Relaxed structures from a DFT study of N on O's site in a stack of orthorhombic Hf0.5Zr0.5O2 between W(001) electrodes

They can include metastable forms and reference structures, such as a clean host or a free molecule. Learned potentials proposed many of the starting structures, and made any amorphous part.

A periodic cell (Hf30O120W78Zr30), relaxed in r2SCAN:
258
Lattice="11.3919 0 0 0.3881 11.6729 0 0.2704 -0.4301 26.0584" pbc="T T T"
W 10.196 6.917 0.035
W 10.865 2.387 0.081
W 3.968 3.286 0.091
W 8.298 4.203 0.061
W 9.474 11.424 0.051
W 8.681 1.983 1.43
W 10.553 4.681 1.432
W 9.809 9.141 1.442
W 2.805 10.017 1.427
W 7.244 10.939 1.427
W 11.268 0.165 1.454
W 4.231 1.08 1.534
W 1.709 2.877 1.46
W 6.146 3.771 1.458
W 3.594 5.524 1.509
W 7.986 6.478 1.46
W 0.991 7.376 1.464
W 5.434 8.291 1.503
W 2.077 0.617 3.098
W 6.483 1.527 3.058
W 10.901 2.432 3.091
W 3.913 3.321 3.126
W 8.343 4.228 3.111
W 1.34 5.101 3.063
W 5.787 6.022 3.08
W 10.177 6.915 3.1
W 3.206 7.787 3.06
W 7.618 8.704 3.09
W 0.637 9.591 3.097
W 5.024 10.482 3.058
W 9.461 11.386 3.079
W 7.248 10.956 4.533
W 11.288 0.175 4.6
W 4.284 1.065 4.601
W 8.699 1.987 4.585
W 1.724 2.867 4.6
W 6.13 3.776 4.598
W 10.517 4.683 4.61
W 3.549 5.556 4.638
W 7.977 6.481 4.649
W 0.992 7.347 4.619
W 5.411 8.242 4.645
W 9.84 9.146 4.641
W 2.839 10.041 4.593
W 6.528 1.577 6.207
W 10.902 2.436 6.195
W 1.297 5.051 6.209
W 5.763 5.958 6.197
W 3.182 7.793 6.198
W 7.64 8.778 6.237
W 0.686 9.616 6.229
W 5.031 10.45 6.189
W 9.461 11.379 6.173
W 2.085 0.598 6.272
W 3.922 3.332 6.258
W 8.281 4.233 6.275
W 10.167 6.9 6.29
W 7.235 11.037 7.478
W 4.339 1.067 7.582
W 11.143 0.135 7.678
W 8.915 1.972 7.682
W 1.716 2.859 7.654
W 6.051 3.8 7.735
W 10.379 4.665 7.72
W 1.018 7.332 7.673
W 2.94 9.973 7.697
W 3.461 5.573 7.819
W 7.907 6.802 7.827
W 5.401 7.877 7.824
W 10.137 9.142 7.893
O 9.889 0.984 9.321
O 1.921 6.212 9.26
O 4.423 6.851 9.29
O 7.133 11.068 9.383
O 4.401 0.968 9.596
O 0.932 2.45 9.605
Hf 2.367 0.703 9.735
O 6.055 3.374 9.721
O 10.966 4.803 9.725
O 3.162 10.314 9.671
O 9.661 9.713 9.793
Hf 7.711 9.171 9.953
Hf 6.346 1.3 10.222
Hf 1.707 4.352 10.21
Hf 9.113 5.906 10.236
Hf 10.311 2.817 10.286
Hf 5.454 5.246 10.349
Hf 4.239 8.757 10.379
Hf 11.005 11.11 10.536
Hf 0.878 7.494 10.555
O 3.511 4.624 11.246
O 10.416 7.054 11.235
O 6.026 9.168 11.254
O 1.112 -0.1 11.365
O 7.883 2.195 11.421
O 11.799 9.267 11.425
O 2.646 2.008 11.474
O 7.371 5.835 11.485
O 9.407 4.264 11.582
O 2.634 8.096 11.582
O 7.453 11.408 11.632
O 4.906 6.889 11.673
O 10.405 1.33 11.796
O 0.515 3.502 11.814
O 1.306 5.898 11.902
O 8.27 8.407 11.883
O 5.245 1.353 12.077
O 3.938 10.377 12.092
O 5.71 4.119 12.225
O 9.956 10.666 12.298
Zr 0.973 1.629 12.657
Zr 4.102 2.908 12.678
Zr 7.651 3.936 12.71
Zr 6.562 7.564 12.728
Zr 10.11 8.661 12.74
Zr 2.075 9.945 12.713
Zr 5.768 11.005 12.744
Zr 8.495 0.657 12.767
Zr 3.26 6.28 12.765
Zr 11.103 4.898 13.083
O 10.466 6.87 13.884
O 5.936 9.24 13.941
O 1.053 -0.061 13.957
O 2.563 2.083 14.032
O 7.911 2.304 14.045
O 3.404 4.59 13.976
O 0.541 9.098 14.014
O 7.087 -0.23 14.124
O 9.373 4.462 14.086
O 4.988 6.752 14.118
O 11.454 2.869 14.277
O 2.54 7.319 14.418
O 7.016 4.99 14.521
O 7.74 7.565 14.471
O 4.624 0.227 14.568
O 9.791 0.636 14.563
O 5.208 2.897 14.621
O 9.504 9.515 14.627
O 3.176 9.877 14.602
O 0.866 5.264 14.698
Hf 11.184 10.683 15.244
Hf 2.732 0.196 15.313
Hf 6.293 1.342 15.335
Hf 9.624 2.577 15.315
Hf 5.144 4.899 15.302
Hf 8.705 6.019 15.322
Hf 0.657 7.308 15.286
Hf 4.264 8.324 15.327
Hf 7.581 9.6 15.297
Hf 1.922 3.61 15.354
O 10.295 6.753 16.445
O 5.798 9.075 16.528
O 1.307 11.398 16.54
O 2.458 1.888 16.558
O 7.852 2.086 16.581
O 9.366 4.263 16.58
O 3.376 4.405 16.563
O 11.824 8.931 16.63
O 7.307 11.24 16.59
O 4.896 6.578 16.651
O 10.32 1.657 17.022
O 0.696 3.636 17.025
O 8.22 8.625 17.034
O 10.042 10.693 16.969
O 5.181 1.343 17.092
O 5.831 3.994 17.101
O 7.625 6.016 17.106
O 1.335 6.355 17.094
O 3.125 8.342 17.065
O 3.736 10.972 17.098
Zr 11 5.197 17.75
Zr 8.62 0.517 17.828
Zr 10.071 8.703 17.821
Zr 0.79 1.58 17.875
Zr 4.126 2.878 17.909
Zr 7.693 3.973 17.888
Zr 3.188 6.351 17.908
Zr 6.515 7.559 17.876
Zr 2.036 9.873 17.903
Zr 5.62 11.003 17.851
O 10.413 6.971 18.951
O 1.182 -0.051 19.123
O 7.047 -0.148 19.1
O 2.563 2.209 19.108
O 9.53 4.466 19.129
O 3.551 4.671 19.114
O 5.955 9.347 19.113
O 7.993 2.315 19.184
O 5.08 6.882 19.285
O 0.559 9.165 19.359
O 9.449 9.805 19.427
O 9.822 0.613 19.484
O 0.855 5.258 19.524
O 4.653 0.334 19.611
O 11.513 2.618 19.576
O 7.844 7.676 19.567
O 3.348 9.839 19.616
O 5.291 2.913 19.688
O 7.062 4.976 19.662
O 2.644 7.315 19.675
Hf 0.664 7.214 20.23
Hf 8.838 6.088 20.32
Hf 7.605 9.68 20.255
Hf 6.445 1.343 20.438
Hf 9.655 2.57 20.42
Hf 1.789 3.651 20.365
Hf 5.144 5.023 20.387
Hf 2.828 0.055 20.46
Hf 4.345 8.375 20.64
Hf 11.118 10.754 20.576
O 10.411 6.704 21.428
O 2.534 1.827 21.65
O 7.552 11.201 21.599
O 9.459 4.326 21.729
O 3.286 4.438 21.653
O 6.186 8.931 21.721
O 1.46 11.219 21.684
O 7.939 2.21 21.78
O 10.291 1.038 21.871
O 4.853 6.523 21.902
O 10.394 9.565 21.923
O 0.563 3.427 22.032
O 5.789 3.9 22.029
O 7.673 6.262 22.018
O 1.321 6.431 21.985
O 5.251 1.189 22.115
O 4.105 10.771 22.101
O 3.106 8.282 22.287
Zr 4.157 2.791 22.562
Zr 7.606 4.309 22.732
Zr 0.782 1.345 22.758
Zr 11.179 5.319 22.783
Zr 6.027 10.964 22.988
Zr 3.054 6.296 23.053
Zr 6.412 7.419 23.353
Zr 8.884 1.226 23.511
Zr 2.861 9.867 23.65
Zr 10.197 8.928 23.936
O 6.952 0.656 24.033
O 1.512 5.051 24.002
O 8.05 8.464 23.977
O 0.929 9.213 24.023
O 1.935 0.285 24.1
O 6.597 5.435 24.141
O 10.364 6.634 24.104
O 5.208 9.37 24.118
O 9.775 11.007 24.099
O 10.854 1.892 24.209
O 8.507 3.259 24.212
O 3.818 3.346 24.345
W 6.459 0.803 25.918
W 1.765 5.011 25.913
W 5.18 10.196 25.937
W 2.422 0.097 26.038
W 5.996 5.813 25.968
W 3.635 7.119 25.979
W 7.844 8.253 26.033
W 0.922 9.176 26.043

A periodic cell (Hf30NO119W78Zr30), relaxed in HSE06:
258
Lattice="11.3919 0 0 0.3881 11.6729 0 0.2704 -0.4301 26.0584" pbc="T T T"
W 10.246 6.959 0.028
W 10.872 2.395 0.089
W 3.931 3.309 0.114
W 8.26 4.199 0.056
W 9.493 11.447 0.056
W 8.689 1.996 1.426
W 10.557 4.704 1.429
W 9.817 9.154 1.443
W 2.807 10.043 1.416
W 7.253 10.941 1.428
W 11.278 0.19 1.461
W 4.247 1.1 1.516
W 1.713 2.896 1.474
W 6.14 3.775 1.462
W 3.605 5.546 1.504
W 8 6.485 1.461
W 1.016 7.398 1.465
W 5.433 8.297 1.524
W 2.088 0.626 3.101
W 6.487 1.535 3.065
W 10.906 2.447 3.097
W 3.915 3.335 3.138
W 8.348 4.238 3.115
W 1.343 5.117 3.066
W 5.797 6.028 3.084
W 10.188 6.93 3.098
W 3.214 7.8 3.072
W 7.623 8.709 3.092
W 0.649 9.604 3.104
W 5.032 10.492 3.063
W 9.47 11.396 3.086
W 7.26 10.967 4.521
W 11.296 0.189 4.591
W 4.293 1.08 4.591
W 8.707 2.003 4.579
W 1.732 2.885 4.592
W 6.139 3.786 4.587
W 10.524 4.7 4.604
W 3.557 5.567 4.628
W 7.989 6.493 4.644
W 1.005 7.363 4.612
W 5.419 8.252 4.646
W 9.849 9.159 4.634
W 2.85 10.056 4.584
W 6.527 1.581 6.21
W 10.918 2.451 6.186
W 1.302 5.064 6.203
W 5.773 5.968 6.189
W 3.19 7.814 6.201
W 7.645 8.794 6.226
W 0.694 9.629 6.222
W 5.046 10.458 6.188
W 9.468 11.392 6.167
W 2.096 0.614 6.268
W 3.929 3.35 6.261
W 8.285 4.245 6.272
W 10.178 6.913 6.292
W 7.251 11.04 7.478
W 4.336 1.071 7.572
W 1.73 2.888 7.643
W 11.123 0.143 7.667
W 8.965 1.992 7.673
W 6.048 3.812 7.73
W 10.372 4.665 7.718
W 1.042 7.346 7.659
W 2.956 9.988 7.692
W 3.456 5.577 7.823
W 7.908 6.837 7.818
W 5.408 7.85 7.829
W 10.167 9.158 7.897
O 9.923 0.997 9.312
O 1.906 6.252 9.254
O 4.425 6.853 9.291
O 7.18 11.091 9.376
O 4.385 0.994 9.572
O 0.983 2.485 9.594
Hf 2.365 0.706 9.75
O 6.067 3.382 9.703
O 10.957 4.818 9.719
O 3.177 10.329 9.661
O 9.678 9.703 9.776
Hf 7.723 9.17 9.96
Hf 1.699 4.4 10.216
Hf 6.323 1.304 10.252
Hf 10.345 2.822 10.285
Hf 9.105 5.903 10.254
Hf 5.432 5.233 10.364
Hf 4.221 8.758 10.392
Hf 0.861 7.517 10.566
Hf 11.004 11.112 10.555
O 10.404 7.061 11.236
O 6.023 9.145 11.238
O 3.499 4.621 11.268
O 1.108 -0.105 11.374
O 7.859 2.177 11.425
O 2.63 1.986 11.509
O 7.356 5.83 11.495
O 11.783 9.27 11.482
O 9.385 4.244 11.554
O 2.617 8.104 11.585
O 7.387 11.416 11.642
O 4.89 6.884 11.683
O 10.409 1.324 11.78
O 0.504 3.507 11.802
O 1.3 5.902 11.884
O 8.269 8.397 11.875
O 5.198 1.349 12.061
O 3.93 10.343 12.089
O 5.708 4.084 12.214
O 9.884 10.661 12.233
Zr 0.963 1.635 12.676
Zr 4.087 2.907 12.7
Zr 7.648 3.927 12.719
Zr 6.557 7.568 12.722
Zr 8.464 0.654 12.762
Zr 3.254 6.285 12.779
Zr 10.093 8.68 12.771
Zr 2.068 9.951 12.758
Zr 5.737 11.008 12.765
Zr 11.103 4.896 13.101
O 10.506 6.892 13.875
O 5.946 9.24 13.93
O 1.08 -0.041 13.965
O 2.545 2.111 14.044
O 7.892 2.298 14.033
O 9.354 4.512 14.041
O 3.409 4.606 13.98
O 7.064 -0.223 14.116
O 4.975 6.761 14.117
O 0.52 9.154 14.059
O 11.443 2.905 14.252
O 2.524 7.344 14.393
O 7.746 7.563 14.442
O 9.781 0.615 14.469
O 7 4.983 14.513
O 4.607 0.236 14.552
O 5.188 2.897 14.618
O 9.485 9.536 14.605
O 3.187 9.881 14.595
O 0.873 5.274 14.689
Hf 2.732 0.194 15.346
Hf 6.284 1.344 15.337
Hf 5.141 4.89 15.314
Hf 8.689 6.013 15.32
Hf 0.652 7.324 15.301
Hf 4.256 8.321 15.334
Hf 7.573 9.601 15.301
Hf 11.153 10.725 15.308
Hf 9.641 2.527 15.351
Hf 1.907 3.615 15.372
O 10.287 6.742 16.44
O 5.801 9.061 16.521
O 1.351 11.324 16.543
O 2.433 1.886 16.569
O 7.81 2.114 16.575
O 9.357 4.273 16.559
O 3.376 4.393 16.57
O 4.875 6.575 16.648
O 7.288 11.252 16.574
O 11.798 8.911 16.67
N 10.325 1.552 16.985
O 0.695 3.646 17.043
O 8.205 8.588 17.024
O 9.973 10.617 16.984
O 5.147 1.331 17.09
O 5.814 3.98 17.122
O 7.592 5.992 17.092
O 1.329 6.338 17.097
O 3.103 8.319 17.057
O 3.751 10.94 17.112
Zr 10.988 5.185 17.741
Zr 8.669 0.561 17.804
Zr 10.046 8.677 17.834
Zr 0.736 1.566 17.863
Zr 4.109 2.862 17.92
Zr 7.694 3.957 17.87
Zr 3.179 6.331 17.902
Zr 6.507 7.543 17.863
Zr 2.037 9.851 17.916
Zr 5.634 11.001 17.853
O 10.401 6.938 18.949
O 7.041 -0.196 19.088
O 1.148 -0.083 19.118
O 9.522 4.441 19.113
O 3.534 4.652 19.108
O 5.923 9.314 19.1
O 2.591 2.167 19.151
O 7.97 2.299 19.179
O 5.069 6.853 19.263
O 0.559 9.135 19.367
O 0.845 5.236 19.52
O 7.822 7.651 19.546
O 9.459 9.728 19.484
O 4.663 0.309 19.614
O 9.76 0.576 19.555
O 11.522 2.579 19.621
O 3.33 9.842 19.643
O 5.273 2.901 19.704
O 7.069 4.956 19.655
O 2.645 7.301 19.664
Hf 0.659 7.186 20.218
Hf 7.585 9.67 20.233
Hf 8.836 6.066 20.304
Hf 2.805 0.079 20.438
Hf 6.447 1.308 20.418
Hf 9.642 2.541 20.42
Hf 1.785 3.631 20.365
Hf 5.148 5.002 20.366
Hf 4.35 8.357 20.607
Hf 11.135 10.729 20.564
O 10.42 6.667 21.421
O 7.518 11.182 21.587
O 2.532 1.833 21.677
O 9.458 4.318 21.734
O 3.293 4.446 21.654
O 6.18 8.92 21.713
O 1.459 11.266 21.675
O 7.942 2.201 21.791
O 10.296 1.069 21.918
O 4.854 6.526 21.884
O 5.8 3.915 22.025
O 7.678 6.25 22.013
O 1.327 6.428 21.982
O 10.482 9.552 21.965
O 5.261 1.197 22.106
O 0.584 3.446 22.066
O 4.096 10.809 22.131
O 3.123 8.29 22.289
Zr 4.175 2.791 22.523
Zr 7.61 4.301 22.72
Zr 0.788 1.351 22.769
Zr 11.197 5.319 22.781
Zr 3.067 6.316 23.011
Zr 6.019 10.982 22.982
Zr 6.44 7.415 23.323
Zr 8.894 1.236 23.53
Zr 2.9 9.879 23.647
Zr 10.242 8.936 23.935
O 6.962 0.645 24.028
O 1.551 5.082 24.007
O 8.075 8.424 23.996
O 1.915 0.254 24.117
O 6.599 5.441 24.122
O 10.409 6.657 24.104
O 0.967 9.225 24.05
O 5.241 9.39 24.116
O 9.757 10.998 24.115
O 10.865 1.891 24.232
O 8.49 3.262 24.218
O 3.877 3.21 24.333
W 6.502 0.759 25.921
W 1.769 5.043 25.904
W 6.026 5.836 25.942
W 5.202 10.194 25.935
W 2.443 0.114 26.04
W 3.684 7.127 25.986
W 7.81 8.197 26.029
W 0.898 9.192 26.051

A periodic cell (Hf30O120W78Zr30), relaxed in HSE06:
258
Lattice="11.3919 0 0 0.3881 11.6729 0 0.2704 -0.4301 26.0584" pbc="T T T"
W 10.226 6.941 0.033
W 10.869 2.395 0.084
W 3.932 3.302 0.11
W 8.263 4.198 0.06
W 9.477 11.44 0.054
W 8.687 1.992 1.428
W 10.551 4.695 1.43
W 9.813 9.145 1.443
W 2.808 10.036 1.415
W 7.249 10.937 1.43
W 11.27 0.178 1.456
W 4.236 1.092 1.51
W 1.706 2.881 1.468
W 6.136 3.768 1.462
W 3.597 5.534 1.505
W 7.993 6.478 1.462
W 1.004 7.387 1.464
W 5.434 8.287 1.516
W 2.083 0.62 3.101
W 6.481 1.529 3.063
W 10.901 2.438 3.094
W 3.91 3.328 3.137
W 8.344 4.23 3.117
W 1.339 5.107 3.064
W 5.791 6.021 3.085
W 10.183 6.922 3.103
W 3.21 7.791 3.067
W 7.62 8.703 3.095
W 0.644 9.599 3.104
W 5.028 10.484 3.064
W 9.465 11.389 3.087
W 7.256 10.96 4.523
W 11.291 0.182 4.592
W 4.288 1.072 4.589
W 8.704 1.996 4.582
W 1.726 2.877 4.59
W 6.135 3.778 4.588
W 10.52 4.693 4.606
W 3.553 5.56 4.628
W 7.985 6.486 4.645
W 1.001 7.356 4.611
W 5.415 8.246 4.643
W 9.846 9.152 4.637
W 2.846 10.048 4.584
W 6.523 1.573 6.21
W 10.913 2.444 6.186
W 1.3 5.056 6.204
W 5.769 5.96 6.19
W 3.187 7.805 6.197
W 7.641 8.788 6.228
W 0.69 9.623 6.224
W 5.04 10.451 6.191
W 9.463 11.386 6.171
W 2.092 0.606 6.269
W 3.922 3.343 6.262
W 8.283 4.239 6.274
W 10.174 6.908 6.296
W 7.243 11.033 7.482
W 4.335 1.066 7.572
W 1.72 2.871 7.643
W 11.122 0.138 7.669
W 8.96 1.988 7.678
W 6.049 3.806 7.727
W 10.37 4.664 7.722
W 1.041 7.341 7.66
W 2.954 9.974 7.698
W 3.461 5.577 7.821
W 7.909 6.831 7.823
W 5.409 7.853 7.828
W 10.167 9.153 7.903
O 9.92 0.998 9.32
O 1.913 6.24 9.252
O 4.426 6.85 9.29
O 7.173 11.082 9.382
O 4.397 0.987 9.576
O 0.976 2.477 9.606
Hf 2.372 0.704 9.737
O 6.073 3.378 9.705
O 10.966 4.815 9.727
O 3.18 10.325 9.669
O 9.675 9.701 9.794
Hf 7.722 9.163 9.957
Hf 6.335 1.305 10.239
Hf 1.708 4.39 10.203
Hf 9.112 5.899 10.244
Hf 10.352 2.823 10.282
Hf 5.437 5.234 10.349
Hf 4.233 8.756 10.38
Hf 11.006 11.109 10.542
Hf 0.87 7.512 10.555
O 10.413 7.057 11.238
O 6.028 9.152 11.248
O 3.504 4.619 11.268
O 1.109 -0.103 11.369
O 2.643 1.983 11.505
O 7.859 2.182 11.45
O 7.373 5.827 11.507
O 11.792 9.269 11.459
O 9.405 4.251 11.578
O 2.628 8.102 11.584
O 4.901 6.879 11.681
O 7.422 11.418 11.651
O 10.408 1.33 11.794
O 0.521 3.506 11.813
O 1.307 5.904 11.889
O 8.271 8.402 11.887
O 5.212 1.343 12.064
O 3.939 10.358 12.097
O 5.714 4.085 12.208
O 9.927 10.668 12.278
Zr 0.971 1.63 12.663
Zr 4.097 2.904 12.688
Zr 7.649 3.932 12.708
Zr 6.56 7.566 12.724
Zr 10.103 8.668 12.749
Zr 2.078 9.947 12.727
Zr 8.483 0.653 12.776
Zr 3.258 6.28 12.77
Zr 5.755 11.009 12.758
Zr 11.101 4.898 13.079
O 10.48 6.876 13.876
O 5.948 9.243 13.934
O 1.065 -0.058 13.953
O 2.553 2.098 14.039
O 3.418 4.598 13.976
O 0.534 9.112 14.025
O 7.078 -0.219 14.129
O 7.922 2.307 14.051
O 9.377 4.469 14.081
O 4.983 6.761 14.119
O 11.45 2.877 14.265
O 2.537 7.327 14.405
O 7.013 4.988 14.505
O 7.741 7.564 14.457
O 4.62 0.234 14.561
O 9.793 0.636 14.554
O 5.209 2.897 14.61
O 9.499 9.522 14.615
O 3.176 9.881 14.595
O 0.874 5.268 14.67
Hf 2.73 0.197 15.321
Hf 6.29 1.347 15.346
Hf 9.63 2.574 15.321
Hf 5.147 4.896 15.306
Hf 8.695 6.016 15.32
Hf 0.656 7.307 15.287
Hf 4.256 8.324 15.333
Hf 7.577 9.597 15.3
Hf 11.178 10.685 15.258
Hf 1.916 3.616 15.358
O 10.297 6.737 16.438
O 5.804 9.061 16.525
O 1.311 11.389 16.54
O 2.441 1.889 16.561
O 7.859 2.075 16.59
O 9.351 4.262 16.581
O 3.382 4.392 16.563
O 11.805 8.931 16.642
O 7.291 11.242 16.592
O 4.879 6.579 16.656
O 10.323 1.637 17.026
O 0.667 3.635 17.007
O 8.223 8.609 17.029
O 10.019 10.688 16.974
O 5.159 1.341 17.09
O 5.838 3.975 17.096
O 7.602 6.01 17.093
O 1.336 6.338 17.082
O 3.103 8.339 17.06
O 3.742 10.95 17.09
Zr 10.993 5.198 17.746
Zr 8.622 0.52 17.838
Zr 10.062 8.705 17.826
Zr 0.795 1.588 17.882
Zr 4.125 2.886 17.916
Zr 7.694 3.971 17.89
Zr 3.181 6.356 17.908
Zr 6.513 7.556 17.874
Zr 2.036 9.879 17.907
Zr 5.616 11.011 17.852
O 10.412 6.973 18.943
O 7.042 -0.147 19.092
O 1.221 -0.042 19.095
O 2.545 2.258 19.089
O 9.522 4.473 19.121
O 3.568 4.688 19.1
O 5.952 9.348 19.097
O 7.99 2.315 19.188
O 5.077 6.892 19.283
O 0.553 9.171 19.363
O 9.438 9.791 19.433
O 9.807 0.606 19.501
O 0.85 5.258 19.503
O 4.642 0.331 19.599
O 11.503 2.615 19.577
O 7.059 4.976 19.641
O 7.835 7.67 19.557
O 3.342 9.83 19.622
O 5.277 2.912 19.693
O 2.636 7.313 19.665
Hf 0.658 7.208 20.224
Hf 7.586 9.672 20.247
Hf 8.831 6.079 20.319
Hf 6.442 1.335 20.439
Hf 9.651 2.559 20.438
Hf 1.771 3.66 20.37
Hf 5.147 5.029 20.382
Hf 2.829 0.031 20.483
Hf 4.339 8.369 20.649
Hf 11.095 10.736 20.593
O 10.419 6.673 21.419
O 2.521 1.828 21.645
O 3.29 4.439 21.643
O 7.506 11.196 21.584
O 9.445 4.324 21.737
O 6.183 8.918 21.715
O 1.435 11.261 21.651
O 7.934 2.202 21.793
O 10.281 1.053 21.9
O 4.839 6.529 21.901
O 10.4 9.555 21.943
O 0.554 3.429 22.041
O 5.795 3.901 22.021
O 7.656 6.244 22.007
O 1.325 6.399 21.967
O 5.225 1.179 22.099
O 4.09 10.745 22.125
O 3.09 8.276 22.297
Zr 4.159 2.789 22.521
Zr 7.599 4.305 22.736
Zr 0.784 1.334 22.765
Zr 11.189 5.321 22.79
Zr 3.052 6.316 23.043
Zr 6.015 10.97 22.995
Zr 6.424 7.415 23.355
Zr 8.886 1.231 23.54
Zr 2.876 9.83 23.708
O 6.951 0.649 24.024
O 1.54 5.068 23.999
O 8.07 8.413 23.994
Zr 10.209 8.932 23.977
O 0.934 9.214 24.039
O 1.914 0.234 24.095
O 6.598 5.441 24.13
O 10.398 6.642 24.102
O 5.27 9.368 24.124
O 9.761 11.005 24.109
O 10.865 1.883 24.22
O 8.495 3.262 24.219
O 3.852 3.198 24.327
W 6.49 0.758 25.92
W 1.776 5.038 25.904
W 5.21 10.187 25.941
W 2.413 0.091 26.037
W 6.005 5.824 25.958
W 3.663 7.131 25.978
W 7.829 8.207 26.036
W 0.907 9.185 26.052
